Relaxed point defects in ZnAsSr2GaO3 (P4/nmm)

Each is one defect in a periodic cell, named by the atoms that it adds and removes. Nearby atoms may have rearranged, and its site needn't be the most stable one. Unless it was free, the lattice is the bulk crystal's, which may come from another functional.

As in place of one Sr atom (As17Ga16O48Sr31Zn16, charge -3), relaxed in r2SCAN:
128
Lattice="7.8543 7.8543 0 -7.8543 7.8543 0 0 0 16.2728" pbc="T T T"
Zn -0.976 0.98 0.018
Zn -2.94 2.945 0.005
Zn 0.975 2.941 0.02
Zn -4.911 4.917 0.018
Zn -0.982 4.909 0.006
Zn 2.944 4.908 0.018
Zn -6.875 6.879 0.006
Zn 0.979 6.875 0.005
Zn -4.914 8.83 0.041
Zn -0.982 8.834 0.017
Zn 2.946 8.837 0.039
Zn -2.946 10.799 0.004
Zn 0.981 10.802 0.016
Zn -0.977 12.769 0.008
As 0.975 0.979 1.613
As -2.945 4.911 1.579
As 0.974 4.919 1.584
As 4.923 4.923 1.58
As -2.936 8.83 1.587
As 0.977 8.837 1.595
As 4.917 8.836 1.596
As 0.98 12.771 1.594
Sr -1.007 2.965 3.238
Sr 2.973 2.973 3.181
Sr -4.892 6.848 3.237
Sr -0.993 6.863 3.227
Sr 2.941 6.879 3.212
Sr -0.979 10.8 3.21
Sr 2.941 10.797 3.219
Sr -0.962 14.744 3.252
O 0.995 2.997 4.668
O -4.859 8.85 4.664
O -0.996 4.918 4.828
O 2.959 4.934 4.802
O -2.94 6.86 4.825
O 0.971 6.868 4.809
O 4.909 6.885 4.788
O -0.991 8.828 4.809
O 2.923 8.828 4.787
O -2.922 10.814 4.802
O 0.97 10.78 4.778
O 4.891 10.788 4.815
O 2.935 12.746 4.816
O -0.971 12.763 4.795
O -0.959 0.998 4.885
O -6.856 6.893 4.882
Ga 1.033 1.031 5.078
Ga 4.906 4.907 5.144
Ga -2.951 4.904 5.221
Ga 0.975 4.901 5.16
Ga -2.957 8.83 5.162
Ga 0.975 8.833 5.167
Ga 4.9 8.846 5.184
Ga 0.993 12.754 5.185
Sr 3.049 3.054 6.817
Sr 6.72 6.726 6.808
Sr -1.012 6.85 6.802
Sr 2.918 6.888 6.791
Sr -0.961 10.767 6.791
Sr 2.951 10.816 6.805
Sr -0.88 2.851 6.908
Sr -5.004 6.973 6.908
O -6.464 9.239 6.869
O 1.001 4.921 7.032
O 4.903 4.903 7.023
O 0.972 8.823 7.041
O 4.741 8.809 7.035
O -2.938 8.86 7.033
O 0.95 12.596 7.034
O -2.955 4.894 7.064
As 0.534 0.533 8.431
O 3.119 3.12 9.202
O -1.126 3.304 9.233
O -4.556 6.731 9.232
O -0.936 6.917 9.238
O 2.928 6.885 9.228
O -0.976 10.789 9.227
O 2.929 10.778 9.208
O 6.574 6.576 9.292
Sr 5.031 8.797 9.45
Sr 0.949 12.884 9.448
Sr -2.946 4.915 9.531
Sr 0.971 4.874 9.501
Sr -2.978 8.822 9.5
Sr 0.987 8.849 9.514
Sr 4.862 4.869 9.556
Ga -0.923 2.899 11.012
Ga 2.867 2.87 11.005
Ga -4.956 6.933 11.012
Ga -0.985 6.873 11.117
Ga 2.951 6.872 11.104
Ga 6.875 6.876 11.087
Ga -0.983 10.807 11.103
Ga 2.955 10.811 11.069
O -2.944 2.947 11.461
O 0.975 3.006 11.498
O -4.909 4.908 11.466
O -0.96 4.944 11.529
O 2.927 4.91 11.476
O -2.915 6.897 11.528
O 0.994 6.896 11.474
O 4.876 6.865 11.543
O -4.851 8.832 11.497
O -0.961 8.849 11.477
O 2.939 8.847 11.46
O 6.79 8.825 11.479
O -2.943 10.783 11.471
O 0.989 10.794 11.457
O -0.99 12.735 11.544
O 0.972 14.646 11.474
Sr 0.97 0.97 12.895
Sr -2.944 4.914 13.023
Sr 4.882 4.881 13.049
Sr 0.99 8.847 13.049
Sr 4.884 8.855 13.046
Sr 0.999 12.74 13.045
Sr 0.986 4.924 13.058
Sr -2.934 8.844 13.057
As -0.974 2.937 14.72
As 2.931 2.93 14.736
As -4.918 6.882 14.721
As -0.978 6.878 14.715
As 2.943 6.88 14.728
As 6.878 6.879 14.712
As -0.976 10.798 14.726
As 2.945 10.8 14.734
Zn -2.947 6.874 16.265
Zn 4.914 6.878 16.268

As in place of one Sr atom (As17Ga16O48Sr31Zn16, charge -2, atomic moments summing to 0.6 μB), relaxed in r2SCAN:
128
Lattice="7.8543 7.8543 0 -7.8543 7.8543 0 0 0 16.2728" pbc="T T T"
Zn -0.978 0.981 0.016
Zn -2.939 2.945 0.004
Zn 0.977 2.94 0.016
Zn -4.911 4.915 0.017
Zn -0.982 4.908 0.01
Zn 2.943 4.907 0.018
Zn -6.875 6.878 0.004
Zn 0.979 6.874 0.006
Zn -4.915 8.834 0.039
Zn -0.981 8.835 0.018
Zn 2.945 8.836 0.034
Zn -2.947 10.798 0.003
Zn 0.981 10.8 0.012
Zn -0.979 12.769 0.011
As 0.97 0.973 1.617
As -2.946 4.91 1.587
As 0.973 4.917 1.589
As 4.917 4.917 1.586
As -2.938 8.83 1.591
As 0.978 8.836 1.596
As 4.915 8.834 1.595
As 0.979 12.771 1.593
Sr -1.001 2.955 3.228
Sr 2.958 2.961 3.171
Sr -4.902 6.855 3.227
Sr -0.991 6.866 3.218
Sr 2.942 6.878 3.202
Sr 6.881 6.883 3.231
Sr -0.978 10.797 3.203
Sr 2.939 10.797 3.212
O 0.989 2.973 4.718
O -4.884 8.845 4.715
O -0.992 4.911 4.831
O 2.951 4.921 4.798
O -2.947 6.865 4.83
O 0.974 6.867 4.81
O 4.909 6.879 4.802
O -0.99 8.831 4.816
O 2.928 8.829 4.792
O -2.936 10.807 4.794
O 0.972 10.786 4.795
O 4.897 10.789 4.819
O -0.979 12.766 4.802
O 2.934 12.754 4.824
O -0.962 0.985 4.902
O -6.871 6.893 4.895
Ga 1.018 1.02 5.087
Ga 4.892 4.894 5.139
Ga -2.951 4.906 5.208
Ga 0.977 4.903 5.161
Ga -2.955 8.834 5.16
Ga 0.977 8.833 5.164
Ga 4.894 8.846 5.185
Ga 0.989 12.753 5.187
Sr 3.024 3.023 6.805
Sr 6.72 6.722 6.764
Sr -0.996 6.856 6.797
Sr 2.915 6.894 6.787
Sr -0.97 10.778 6.787
Sr 2.949 10.799 6.801
Sr -0.936 2.91 6.876
Sr -4.95 6.927 6.877
O -6.548 9.149 6.928
O 1.002 4.913 7.032
O 4.903 4.912 7.016
O 0.965 8.829 7.039
O 4.786 8.806 7.04
O -2.941 8.853 7.031
O 0.955 12.646 7.043
O -2.961 4.897 7.057
As 0.504 0.511 8.487
O 3.096 3.101 9.197
O -1.095 3.304 9.225
O -4.556 6.753 9.225
O -0.945 6.916 9.238
O 2.943 6.889 9.224
O -0.963 10.793 9.224
O 2.926 10.783 9.212
O 6.622 6.621 9.251
Sr -2.935 4.918 9.532
Sr 0.972 4.893 9.505
Sr -2.967 8.83 9.505
Sr 0.989 8.839 9.517
Sr 4.986 8.817 9.473
Sr -2.977 12.728 9.538
Sr 0.958 12.844 9.476
Ga -0.927 2.921 11.017
Ga 2.886 2.886 11.017
Ga -4.937 6.928 11.017
Ga -0.982 6.872 11.119
Ga 2.951 6.872 11.1
Ga 6.879 6.878 11.075
Ga -0.983 10.806 11.101
Ga 2.959 10.813 11.076
O 6.806 8.831 11.448
O -2.938 2.948 11.458
O 0.98 3.006 11.481
O -4.906 4.914 11.461
O -0.96 4.942 11.533
O 2.937 4.914 11.472
O -2.915 6.895 11.528
O 0.996 6.896 11.474
O 4.892 6.87 11.512
O -4.851 8.835 11.483
O 2.947 8.847 11.461
O -0.959 8.851 11.476
O -2.943 10.792 11.47
O 0.992 10.8 11.455
O -0.984 12.746 11.517
O 0.976 14.658 11.453
Sr 0.971 0.973 12.898
Sr -2.94 4.916 13.039
Sr 4.9 8.851 13.05
Sr 0.991 4.923 13.068
Sr 4.891 4.892 13.052
Sr -2.933 8.845 13.066
Sr 0.994 8.849 13.058
Sr 0.998 12.753 13.052
As -0.972 2.939 14.721
As 2.935 2.934 14.731
As -4.917 6.883 14.725
As -0.977 6.876 14.72
As 2.947 6.878 14.728
As 6.878 6.88 14.713
As -0.978 10.802 14.726
As 2.947 10.799 14.731
Zn -2.947 6.873 16.269
Zn 4.914 6.875 16.271

As in place of one Zn atom (As17Ga16O48Sr32Zn15, charge +1), loosely relaxed in r2SCAN:
128
Lattice="7.8543 7.8543 0 -7.8543 7.8543 0 0 0 16.2728" pbc="T T T"
Zn -0.982 4.909 0.006
As -4.907 8.835 0.016
Zn -0.98 12.762 0.006
Zn 2.946 4.953 0.06
Zn 2.945 12.717 0.06
As 0.941 0.982 1.604
As -2.938 4.903 1.601
As 0.973 4.916 1.599
As -2.907 8.839 1.606
As 0.964 8.837 1.566
As 4.929 8.837 1.565
As -2.934 12.766 1.598
As 0.975 12.758 1.6
Sr -0.992 2.948 3.243
Sr 2.945 2.958 3.249
Sr -4.908 6.858 3.249
Sr -0.971 6.869 3.243
Sr 2.946 6.885 3.228
Sr 6.86 6.87 3.242
Sr -0.971 10.802 3.243
Sr 2.945 10.786 3.228
O -0.98 0.982 4.837
O -2.947 2.946 4.833
O 0.981 2.946 4.831
O -0.983 4.909 4.84
O 2.945 4.914 4.835
O -6.874 6.873 4.828
O -2.945 6.873 4.831
O 0.982 6.872 4.833
O 4.907 6.873 4.835
O -4.91 8.836 4.823
O -0.984 8.836 4.837
O 2.945 8.836 4.835
O -2.945 10.801 4.829
O 0.983 10.8 4.835
O -0.982 12.764 4.84
O 2.945 12.758 4.833
Ga 0.983 0.982 5.191
Ga -2.946 4.909 5.193
Ga 0.982 4.91 5.193
Ga 4.908 4.91 5.193
Ga -2.947 8.837 5.19
Ga 0.981 8.836 5.189
Ga 4.909 8.837 5.189
Ga 0.982 12.763 5.193
Sr -0.983 2.949 6.779
Sr -4.912 6.875 6.78
Sr -0.979 6.87 6.779
Sr 2.943 6.875 6.778
Sr -4.907 10.799 6.78
Sr -0.984 10.804 6.779
Sr 2.948 10.798 6.778
Sr -0.978 14.724 6.78
O -2.951 4.913 7.06
O 0.984 4.906 7.06
O 4.905 4.909 7.061
O -6.87 8.837 7.058
O -2.949 8.835 7.058
O 0.978 8.838 7.057
O 4.913 8.834 7.057
O 0.987 12.764 7.06
O -0.975 2.937 9.21
O -4.908 6.877 9.212
O -0.991 6.877 9.21
O 2.946 6.873 9.209
O -4.91 10.791 9.212
O -0.988 10.792 9.209
O 2.945 10.794 9.209
O -0.975 14.731 9.21
Sr -2.946 4.904 9.489
Sr 0.98 4.91 9.488
Sr -6.869 8.833 9.49
Sr -2.951 8.836 9.491
Sr 0.982 8.833 9.492
Sr 4.907 8.835 9.491
Sr -2.946 12.761 9.489
Sr 0.982 12.759 9.488
Ga -0.979 2.941 11.078
Ga 2.945 2.945 11.079
Ga -4.909 6.869 11.079
Ga -0.985 6.873 11.077
Ga 2.945 6.874 11.076
Ga -0.985 10.795 11.077
Ga 2.945 10.795 11.077
Ga -0.979 14.728 11.078
O -0.977 0.98 11.441
O 0.985 2.946 11.442
O -0.982 4.907 11.425
O 2.945 4.91 11.431
O -6.869 6.869 11.442
O -2.948 6.869 11.442
O 0.979 6.875 11.43
O 4.911 6.875 11.43
O -0.986 8.835 11.442
O 2.946 8.834 11.442
O -2.948 10.8 11.443
O 0.979 10.794 11.43
O 4.912 10.794 11.43
O -0.982 12.761 11.426
O 2.945 12.759 11.432
O -4.909 8.834 11.455
Sr 0.974 0.982 13.032
Sr -2.937 4.89 13.027
Sr 0.974 4.924 13.028
Sr 4.916 4.924 13.028
Sr -2.939 8.835 13.032
Sr 0.985 8.834 13.042
Sr 4.906 8.835 13.043
Sr 0.974 12.745 13.028
As -0.984 2.952 14.678
As 2.947 3.044 14.688
As -4.909 6.768 14.686
As -0.983 6.863 14.677
As 2.945 6.87 14.7
As -0.981 10.805 14.678
As 2.945 10.803 14.697
As -0.983 14.718 14.681
Zn -0.975 8.835 16.227
Zn 6.865 8.836 16.226
Zn -2.944 2.944 16.264
Zn 0.936 3.008 16.262
Zn -2.899 6.809 16.264
Zn 0.978 6.875 16.264
Zn 4.911 6.874 16.266
Zn 2.945 8.838 16.265
Zn 0.979 10.797 16.264
Zn -2.899 10.861 16.262
Zn 0.937 14.663 16.263

Sr in place of one O atom (As16Ga16O47Sr33Zn16, charge +2), loosely relaxed in r2SCAN:
128
Lattice="7.8543 7.8543 0 -7.8543 7.8543 0 0 0 16.2728" pbc="T T T"
Zn -0.982 4.904 0.009
Zn -0.983 12.769 0.009
As 0.979 0.982 1.545
As 1.008 8.836 1.539
As -2.94 4.908 1.572
As 0.991 4.905 1.561
As -2.953 8.837 1.551
As 4.951 8.837 1.57
As -2.941 12.765 1.572
As 0.99 12.768 1.559
Sr -0.97 6.916 3.141
Sr -0.97 10.757 3.141
Sr -0.933 2.951 3.189
Sr -4.95 6.926 3.21
Sr 3.004 6.906 3.167
Sr -4.95 10.748 3.21
Sr 3.004 10.769 3.167
Sr -0.934 14.723 3.187
O -0.967 5.003 4.738
O 1.031 6.913 4.74
O 1.031 10.762 4.739
O -0.968 12.671 4.739
O -2.861 2.952 4.839
O -4.874 4.895 4.766
O 2.979 4.924 4.765
O -2.957 6.898 4.771
O 4.992 6.868 4.838
O -0.965 8.837 4.814
O 2.997 8.837 4.837
O -2.957 10.776 4.771
O 0.959 3 4.874
O -4.903 8.837 4.898
O 0.959 14.673 4.872
Ga -2.955 4.955 5.071
Ga 1.053 4.984 5.083
Ga 1.018 8.837 5.131
Ga -2.956 12.719 5.071
Ga 1.053 12.69 5.083
Ga -2.945 8.837 5.15
Ga 4.91 8.837 5.299
O 6.853 8.837 5.473
Ga -6.811 8.838 5.628
Sr -0.945 3.452 6.591
Sr -0.945 14.223 6.589
Sr -4.778 6.788 6.748
Sr -0.951 6.972 6.732
Sr -0.951 10.703 6.732
Sr -4.779 10.886 6.748
Sr 2.915 6.89 6.78
Sr 2.917 10.783 6.779
O -2.927 4.989 6.984
O 1.009 5.039 6.986
O -2.878 8.836 7.038
O 0.975 8.838 7.023
O 1.009 12.635 6.985
O -2.928 12.685 6.984
O 4.631 8.837 7.198
Sr 6.82 8.838 8.069
O -0.939 3.131 9.083
O -0.939 14.544 9.083
O -4.849 6.889 9.244
O -0.97 6.885 9.217
O -4.849 10.783 9.243
O -0.969 10.787 9.217
O 2.864 6.87 9.277
O 2.863 10.802 9.277
Sr -2.93 4.937 9.486
Sr 0.99 4.95 9.474
Sr -2.867 8.836 9.499
Sr 0.901 8.835 9.513
Sr -2.929 12.734 9.486
Sr 0.99 12.724 9.474
Sr -6.478 8.836 9.701
Sr 4.448 8.836 9.688
Ga -0.975 2.949 10.983
O 6.869 8.836 10.988
Ga -0.976 14.723 10.983
Ga -4.848 6.829 11.145
Ga -0.976 6.858 11.104
Ga -4.848 10.843 11.144
Ga -0.976 10.814 11.104
Ga 2.884 6.823 11.172
Ga 2.884 10.849 11.172
O 0.997 2.894 11.405
O -0.98 4.873 11.397
O -6.858 6.925 11.406
O 4.902 6.907 11.395
O -0.979 8.836 11.424
O 4.902 10.765 11.394
O -0.98 12.799 11.396
O -4.907 4.916 11.484
O 2.948 4.902 11.484
O -2.913 6.847 11.462
O 0.951 6.842 11.494
O -4.845 8.836 11.483
O 2.869 8.836 11.513
O -2.913 10.826 11.462
O 0.951 10.83 11.493
Sr -2.912 4.883 13.074
Sr 0.955 4.874 13.077
Sr -6.851 8.837 13.102
Sr -2.909 8.836 13.086
Sr 0.946 8.836 13.104
Sr 4.906 8.837 13.078
Sr -2.913 12.788 13.074
Sr 0.955 12.797 13.076
As -0.984 2.932 14.672
As -4.898 6.867 14.67
As -0.983 6.858 14.693
As 2.952 6.868 14.676
As 6.869 6.886 14.673
As -4.898 10.805 14.671
As -0.984 10.814 14.693
As 2.953 10.804 14.675
Zn 0.986 2.946 16.24
Zn -6.869 6.872 16.239
Zn 0.985 6.87 16.244
Zn -4.905 8.836 16.249
Zn 0.985 10.802 16.243
Zn -0.976 0.982 16.258
Zn -2.943 2.946 16.259
Zn -4.903 4.91 16.27
Zn 2.95 4.907 16.27
Zn -2.945 6.871 16.259
Zn 4.911 6.872 16.26
Zn -0.98 8.836 16.268
Zn 2.964 8.836 16.256
Zn -2.945 10.802 16.259

Sr in place of one O atom (As16Ga16O47Sr33Zn16, charge +4), loosely relaxed in r2SCAN:
128
Lattice="7.8543 7.8543 0 -7.8543 7.8543 0 0 0 16.2728" pbc="T T T"
Zn -0.963 0.982 0.033
Zn -0.999 8.837 0.032
Zn 2.946 8.837 0.039
As -2.853 4.815 1.499
As 0.892 5.004 1.5
As 4.998 5.003 1.5
As 0.89 12.668 1.498
As -6.824 8.837 1.61
As -2.991 8.837 1.61
As 0.967 8.838 1.598
As 4.925 8.838 1.598
Sr 2.946 3.485 2.785
Sr -4.908 6.332 2.784
Sr -0.985 2.939 3.19
Sr -0.979 6.88 3.19
Sr 2.946 6.946 3.202
Sr 6.87 6.88 3.19
Sr 2.946 10.729 3.201
Sr -0.979 10.794 3.19
Sr -4.908 8.838 3.992
O 1.237 2.651 4.753
O -4.909 4.925 4.782
O -0.983 4.91 4.83
O 2.946 4.894 4.782
O -6.616 7.169 4.753
O -3.204 7.17 4.754
O -0.811 8.837 4.821
O 2.945 8.837 4.843
O 6.703 8.837 4.823
O -3.202 10.504 4.754
O -0.982 12.764 4.831
O 1.009 6.863 4.889
O 4.881 6.864 4.889
O 1.009 10.81 4.889
O 4.881 10.809 4.889
Ga -2.973 4.865 5.179
Ga 1.009 4.953 5.178
Ga 4.882 4.954 5.178
Ga 1.054 8.837 5.249
Ga 4.837 8.837 5.249
Ga 1.009 12.721 5.179
Ga 0.558 0.983 5.394
Ga -2.52 8.837 5.394
Sr -1.101 3.044 6.915
Sr 2.946 3.042 6.91
Sr -4.908 6.777 6.91
Sr -0.861 6.773 6.915
Sr 6.752 6.773 6.915
Sr 2.945 6.899 6.858
Sr 2.945 10.773 6.859
Sr -0.861 10.898 6.916
O 0.965 4.815 7.034
O -2.929 5.002 7.035
O -2.929 12.67 7.034
O 0.965 12.857 7.035
O -6.867 8.837 7.142
O -2.948 8.837 7.143
O 1.028 8.836 7.111
O 4.863 8.836 7.111
O 2.945 6.818 9.245
O 2.945 10.852 9.246
O -1.018 2.986 9.255
O 2.946 2.964 9.264
O -0.944 6.828 9.255
O -4.909 6.852 9.265
O -0.944 10.842 9.255
O -1.018 14.684 9.255
Sr 0.975 0.981 9.588
Sr -2.957 4.925 9.584
Sr 0.993 4.89 9.584
Sr -2.94 8.835 9.589
Sr 0.988 8.835 9.575
Sr 4.901 8.835 9.575
Sr -2.957 12.744 9.584
Sr 0.993 12.78 9.584
Ga 2.945 2.947 11.138
Ga -0.991 2.952 11.132
Ga -4.909 6.87 11.138
Ga -0.973 6.864 11.131
Ga 2.945 6.863 11.124
Ga 6.863 6.864 11.132
Ga -0.972 10.807 11.131
Ga 2.945 10.808 11.124
O -0.978 8.835 11.44
O 2.945 8.835 11.428
O 6.87 8.835 11.442
O 0.976 2.944 11.459
O -2.952 2.951 11.476
O -4.909 4.917 11.491
O -0.982 4.908 11.494
O 2.946 4.899 11.491
O -2.94 6.872 11.458
O 0.989 6.866 11.475
O 4.902 6.866 11.475
O -4.909 8.835 11.467
O -2.94 10.798 11.458
O 0.989 10.805 11.476
O -0.982 12.763 11.494
O 0.976 14.727 11.458
Sr -2.945 4.908 13.084
Sr 0.981 4.909 13.084
Sr 4.91 4.909 13.084
Sr -6.867 8.835 13.068
Sr -2.951 8.835 13.068
Sr 0.981 8.835 13.057
Sr 4.909 8.835 13.057
Sr 0.981 12.763 13.084
As -0.958 2.903 14.69
As 2.945 2.965 14.731
As -4.91 6.852 14.731
As -1.005 6.915 14.689
As 2.945 6.907 14.691
As 6.895 6.914 14.69
As -1.006 10.758 14.689
As 2.945 10.766 14.692
Zn -0.981 4.909 16.136
Zn -0.983 12.763 16.137
Zn 2.945 4.993 16.22
Zn 0.967 6.949 16.206
Zn 4.922 6.949 16.206
Zn -4.908 8.836 16.243
Zn 0.967 10.725 16.204
Zn 4.923 10.724 16.205
Zn 2.945 12.68 16.222
Zn 0.979 2.953 16.256
Zn -2.941 6.866 16.256
Zn -2.943 10.807 16.256
Zn 0.978 14.72 16.256

Sr in place of one O atom (As16Ga16O47Sr33Zn16, charge +3, atomic moments summing to 0.7 μB), loosely relaxed in r2SCAN:
128
Lattice="7.8543 7.8543 0 -7.8543 7.8543 0 0 0 16.2728" pbc="T T T"
Zn -0.968 0.982 0.019
Zn -0.995 8.837 0.019
Zn 2.945 8.836 0.035
As -2.857 4.815 1.48
As 0.894 5.004 1.48
As 4.997 5.005 1.48
As 0.894 12.67 1.48
As -6.834 8.837 1.589
As -2.983 8.837 1.59
As 0.964 8.837 1.586
As 4.927 8.836 1.586
Sr 2.946 3.533 2.824
Sr -4.908 6.287 2.824
Sr -0.975 2.943 3.212
Sr -0.988 6.876 3.212
Sr 2.946 6.961 3.227
Sr 2.946 10.714 3.227
Sr -0.988 10.798 3.212
Sr -0.975 14.731 3.212
Sr -4.909 8.838 3.937
O 1.255 2.647 4.757
O -0.982 4.91 4.838
O 2.945 4.921 4.804
O -6.598 7.172 4.757
O -3.22 7.173 4.758
O -0.839 8.837 4.839
O 6.731 8.837 4.841
O -3.219 10.501 4.757
O -0.982 12.765 4.838
O 2.945 12.752 4.804
O 0.999 6.886 4.891
O 4.892 6.887 4.891
O 2.945 8.837 4.876
O 0.998 10.787 4.891
O 4.892 10.787 4.891
Ga -2.967 4.864 5.175
Ga 1.004 4.955 5.175
Ga 4.887 4.955 5.175
Ga 1.004 12.719 5.175
Ga 1.038 8.837 5.264
Ga 4.853 8.837 5.265
Ga 0.593 0.983 5.4
Ga -2.556 8.837 5.4
Sr -1.093 3.04 6.914
Sr 2.946 3.059 6.898
Sr -4.909 6.76 6.897
Sr -0.869 6.778 6.914
Sr 6.76 6.777 6.913
Sr 2.946 6.896 6.854
Sr 2.946 10.777 6.854
Sr -0.87 10.894 6.913
O 0.966 4.833 7.047
O -2.93 4.984 7.047
O -2.929 12.688 7.046
O 0.967 12.839 7.047
O 1.012 8.836 7.131
O 4.879 8.837 7.131
O 0.963 0.983 7.166
O -2.921 8.837 7.167
O 2.945 6.821 9.249
O 2.945 10.849 9.25
O -1.018 2.991 9.262
O 2.946 2.966 9.262
O -0.947 6.824 9.261
O -4.909 6.85 9.262
O -0.947 10.846 9.261
O -1.017 14.679 9.261
Sr 0.976 0.981 9.588
Sr -2.956 4.923 9.576
Sr 0.992 4.892 9.576
Sr -2.94 8.835 9.589
Sr 0.986 8.835 9.575
Sr 4.904 8.835 9.575
Sr -2.956 12.747 9.576
Sr 0.992 12.777 9.576
Ga 2.945 2.948 11.134
Ga -0.99 2.953 11.136
Ga -4.909 6.868 11.135
Ga -0.974 6.863 11.136
Ga 2.945 6.863 11.126
Ga 6.864 6.863 11.136
Ga -0.974 10.808 11.136
Ga 2.945 10.807 11.126
O -0.98 8.835 11.439
O 2.945 8.835 11.428
O 6.871 8.835 11.44
O 0.978 2.944 11.458
O -2.952 2.95 11.475
O -4.909 4.916 11.489
O -0.982 4.908 11.498
O 2.945 4.9 11.489
O -2.941 6.872 11.458
O 0.988 6.866 11.476
O 4.902 6.866 11.475
O -4.909 8.836 11.462
O -2.941 10.799 11.458
O 0.988 10.805 11.476
O -0.982 12.763 11.499
O 0.978 14.726 11.458
Sr -2.947 4.908 13.081
Sr 0.983 4.908 13.081
Sr 4.907 4.909 13.081
Sr -6.865 8.835 13.066
Sr -2.953 8.835 13.066
Sr 0.981 8.835 13.055
Sr 4.909 8.835 13.056
Sr 0.983 12.762 13.081
As -0.962 2.907 14.671
As 2.945 2.961 14.713
As -4.909 6.856 14.714
As -1.002 6.911 14.672
As 2.945 6.91 14.674
As 6.892 6.911 14.672
As -1.002 10.761 14.672
As 2.945 10.763 14.675
Zn -0.982 4.909 16.129
Zn -0.982 12.764 16.129
Zn 0.979 2.953 16.244
Zn 2.945 4.992 16.214
Zn -2.943 6.866 16.244
Zn 0.97 6.947 16.197
Zn 4.921 6.947 16.197
Zn -4.908 8.836 16.239
Zn 0.969 10.727 16.198
Zn 4.921 10.726 16.198
Zn -2.943 10.807 16.244
Zn 2.946 12.681 16.214
Zn 0.979 14.72 16.244

Sr in place of one As atom (As15Ga16O48Sr33Zn16, charge +3), relaxed in r2SCAN:
128
Lattice="7.8543 7.8543 0 -7.8543 7.8543 0 0 0 16.2728" pbc="T T T"
As -2.945 4.91 1.529
As 4.912 4.911 1.53
As 0.984 4.688 1.553
As -3.216 8.838 1.57
As 0.981 8.834 1.577
As 5.176 8.837 1.567
As 0.983 12.978 1.553
Sr 0.994 1.001 2.405
Sr -0.981 6.882 3.226
Sr 2.945 6.884 3.226
Sr -0.979 10.791 3.226
Sr 2.943 10.79 3.227
Sr -1.178 3.142 3.294
Sr 3.145 3.146 3.296
Sr -4.718 6.676 3.294
Sr -1.17 14.536 3.293
O -0.929 0.984 4.628
O 0.983 2.898 4.592
O -6.871 6.922 4.609
O -4.961 8.839 4.622
O 0.981 6.858 4.806
O -1.001 8.835 4.811
O 2.964 8.835 4.812
O 0.981 10.812 4.809
O -0.993 4.934 4.891
O 2.957 4.936 4.892
O -2.928 6.863 4.891
O 4.892 6.864 4.889
O -2.924 10.811 4.894
O 4.888 10.809 4.893
O -0.99 12.74 4.889
O 2.954 12.737 4.89
Ga 0.982 4.889 5.171
Ga -2.972 8.836 5.178
Ga 0.982 8.836 5.159
Ga 4.935 8.836 5.179
Ga 0.982 12.783 5.174
Ga 0.982 0.983 5.261
Ga -2.946 4.91 5.281
Ga 4.911 4.911 5.281
Sr -0.969 6.886 6.791
Sr 2.934 6.886 6.791
Sr -0.97 10.787 6.792
Sr 2.934 10.786 6.792
Sr -1.001 2.965 6.859
Sr 2.966 2.965 6.859
Sr -4.89 6.853 6.858
Sr -1 14.707 6.858
O 0.982 4.796 7.029
O -3.051 8.835 7.035
O 0.98 8.834 7.023
O 5.015 8.834 7.036
O 0.983 12.87 7.032
O 0.983 0.99 7.076
O -2.948 4.911 7.121
O 4.912 4.913 7.121
O -0.98 2.941 9.236
O 2.944 2.943 9.236
O -4.913 6.873 9.235
O -0.969 6.883 9.198
O 2.932 6.883 9.198
O -0.969 10.783 9.198
O 2.932 10.783 9.198
O -0.977 14.729 9.235
Sr -2.946 4.906 9.537
Sr 0.982 4.896 9.501
Sr -6.872 8.834 9.539
Sr -2.958 8.834 9.502
Sr 0.982 8.833 9.488
Sr 4.92 8.834 9.503
Sr -2.945 12.761 9.537
Sr 0.981 12.772 9.502
Ga -0.982 2.946 11.106
Ga 2.946 2.946 11.106
Ga -4.909 6.87 11.105
Ga -0.977 6.876 11.064
Ga 2.94 6.877 11.065
Ga -0.977 10.792 11.065
Ga 2.94 10.792 11.066
Ga -0.981 14.724 11.106
O 0.982 2.949 11.44
O -0.981 4.916 11.433
O 2.945 4.916 11.433
O -2.94 6.871 11.431
O 0.982 6.876 11.435
O 4.904 6.871 11.431
O -4.906 8.835 11.442
O -0.98 8.834 11.437
O 2.944 8.834 11.438
O 6.871 8.835 11.443
O -2.938 10.798 11.433
O 0.982 10.792 11.436
O 4.903 10.798 11.433
O -0.98 12.754 11.432
O 2.944 12.753 11.432
O 0.982 14.721 11.442
Sr 0.982 0.981 13.012
Sr -2.946 4.908 13.019
Sr 0.982 4.928 13.02
Sr 4.91 4.908 13.019
Sr -2.93 8.835 13.019
Sr 0.982 8.834 13.03
Sr 4.893 8.835 13.019
Sr 0.982 12.741 13.021
As -1.002 2.977 14.61
As 2.966 2.978 14.61
As -4.891 6.839 14.612
As -0.999 14.694 14.611
As -0.991 6.871 14.742
As 2.954 6.871 14.741
As -0.99 10.8 14.741
As 2.952 10.8 14.741
Zn -0.857 0.981 16.047
Zn -5.03 8.836 16.042
Zn 0.982 2.841 16.064
Zn -6.873 6.978 16.071
Zn -2.912 2.926 16.254
Zn -4.917 4.924 16.264
Zn -0.973 4.891 16.264
Zn 2.94 4.893 16.264
Zn 0.982 6.833 16.255
Zn -2.982 6.894 16.255
Zn 4.946 6.894 16.253
Zn -1.023 8.835 16.266
Zn 2.985 8.835 16.265
Zn -2.979 10.782 16.256
Zn 0.982 10.834 16.256
Zn -0.972 12.781 16.263
